Relaxed structures from a DFT study of SiCl adsorbed on Rh(111) precovered with 15.9 Si per nm²

They can include metastable forms and reference structures, such as a clean host or a free molecule. Learned potentials proposed many of the starting structures, and made any amorphous part.

A slab (ClRh64Si17), relaxed in rev-vdW-DF2 with the first 32 atoms held:
82
Lattice="10.7803 0 0 -5.3901 9.336 0 0 0 25" pbc="T T F"
Rh 0 1.556 6
Rh 2.695 1.556 6
Rh 5.39 1.556 6
Rh 8.085 1.556 6
Rh -1.347 3.89 6
Rh 1.347 3.89 6
Rh 4.043 3.89 6
Rh 6.738 3.89 6
Rh -2.695 6.224 6
Rh 0 6.224 6
Rh 2.695 6.224 6
Rh 5.39 6.224 6
Rh -4.043 8.558 6
Rh -1.348 8.558 6
Rh 1.348 8.558 6
Rh 4.043 8.558 6
Rh 1.347 0.778 8.2
Rh 4.043 0.778 8.2
Rh 6.738 0.778 8.2
Rh 9.433 0.778 8.2
Rh 0 3.112 8.2
Rh 2.695 3.112 8.2
Rh 5.39 3.112 8.2
Rh 8.085 3.112 8.2
Rh -1.347 5.446 8.2
Rh 1.347 5.446 8.2
Rh 4.043 5.446 8.2
Rh 6.738 5.446 8.2
Rh -2.695 7.78 8.2
Rh 0 7.78 8.2
Rh 2.695 7.78 8.2
Rh 5.39 7.78 8.2
Rh 2.693 0.005 10.361
Rh 5.384 0.015 10.379
Rh 8.076 0.005 10.362
Rh 10.775 0.006 10.361
Rh 1.346 2.337 10.371
Rh 4.047 2.331 10.379
Rh 6.722 2.332 10.379
Rh 9.424 2.337 10.371
Rh -0.004 4.67 10.367
Rh 2.692 4.668 10.371
Rh 5.386 4.667 10.361
Rh 8.079 4.668 10.368
Rh -4.044 7.003 10.36
Rh -1.35 7.007 10.368
Rh 1.341 7.008 10.371
Rh 4.035 7.003 10.361
Rh 2.682 1.546 12.645
Rh 8.094 1.544 12.647
Rh -1.349 3.892 12.646
Rh 4.045 3.906 12.645
Rh 6.731 3.905 12.639
Rh -0.002 6.225 12.646
Rh 5.39 6.235 12.622
Rh -4.053 8.553 12.622
Rh -1.364 8.556 12.639
Rh 1.362 8.556 12.647
Rh 4.05 8.553 12.626
Rh -0.002 1.558 12.652
Rh 1.347 3.89 12.652
Rh -2.692 6.222 12.65
Rh 2.692 6.224 12.652
Rh 5.391 1.555 12.764
Si 3.861 2.44 14.515
Si 6.92 2.449 14.517
Si -0.01 9.12 14.517
Si 0.002 0.002 14.585
Si -1.323 2.345 14.599
Si 1.314 2.333 14.603
Si -2.678 4.689 14.598
Si 0.004 4.666 14.577
Si 2.679 4.698 14.604
Si 5.388 4.775 14.564
Si -4.033 6.997 14.578
Si -1.358 6.976 14.598
Si 1.35 6.976 14.599
Si 4.043 6.998 14.585
Si -2.789 9.286 14.564
Si 2.787 9.282 14.566
Si 5.388 1.556 16.051
Cl 5.387 1.549 18.116

A slab (ClRh64Si17), relaxed in rev-vdW-DF2 with the first 32 atoms held:
82
Lattice="10.7803 0 0 -5.3901 9.336 0 0 0 25" pbc="T T F"
Rh 0 1.556 6
Rh 2.695 1.556 6
Rh 5.39 1.556 6
Rh 8.085 1.556 6
Rh -1.347 3.89 6
Rh 1.347 3.89 6
Rh 4.043 3.89 6
Rh 6.738 3.89 6
Rh -2.695 6.224 6
Rh 0 6.224 6
Rh 2.695 6.224 6
Rh 5.39 6.224 6
Rh -4.043 8.558 6
Rh -1.348 8.558 6
Rh 1.348 8.558 6
Rh 4.043 8.558 6
Rh 1.347 0.778 8.2
Rh 4.043 0.778 8.2
Rh 6.738 0.778 8.2
Rh 9.433 0.778 8.2
Rh 0 3.112 8.2
Rh 2.695 3.112 8.2
Rh 5.39 3.112 8.2
Rh 8.085 3.112 8.2
Rh -1.347 5.446 8.2
Rh 1.347 5.446 8.2
Rh 4.043 5.446 8.2
Rh 6.738 5.446 8.2
Rh -2.695 7.78 8.2
Rh 0 7.78 8.2
Rh 2.695 7.78 8.2
Rh 5.39 7.78 8.2
Rh 2.692 0.001 10.358
Rh 5.387 0.002 10.359
Rh 8.079 0.001 10.361
Rh 10.775 0.001 10.358
Rh 1.343 2.337 10.366
Rh 4.04 2.336 10.357
Rh 6.732 2.348 10.379
Rh 9.424 2.338 10.36
Rh -0.008 4.673 10.36
Rh 2.692 4.673 10.358
Rh 5.393 4.676 10.382
Rh 8.071 4.676 10.385
Rh -1.363 7 10.38
Rh 1.343 7.007 10.361
Rh 4.048 6.999 10.38
Rh 6.732 6.995 10.382
Rh 0.001 1.559 12.648
Rh 5.387 1.552 12.627
Rh 8.089 1.554 12.63
Rh -1.329 3.879 12.616
Rh 1.345 3.887 12.648
Rh 4.018 3.878 12.597
Rh 0.003 6.222 12.63
Rh 2.689 6.224 12.631
Rh -4.045 8.584 12.598
Rh -1.347 8.562 12.628
Rh 1.346 8.559 12.635
Rh 4.04 8.563 12.631
Rh 2.692 1.557 12.655
Rh 6.733 3.888 12.745
Rh -2.696 6.228 12.747
Rh 5.387 6.226 12.753
Si 5.198 4.56 14.549
Si 2.728 0.032 14.585
Si 10.75 0.036 14.585
Si 1.34 2.338 14.617
Si 4.031 2.288 14.585
Si 6.741 2.275 14.569
Si 9.444 2.301 14.593
Si -2.531 4.571 14.554
Si 0.034 4.676 14.593
Si 2.648 4.675 14.585
Si -1.295 7.027 14.57
Si 1.351 7.006 14.569
Si 3.996 7.029 14.584
Si -4.046 7.22 14.551
Si 0.002 9.334 14.572
Si 2.693 9.331 14.569
Si 6.72 5.453 16.106
Cl 6.707 5.45 18.157
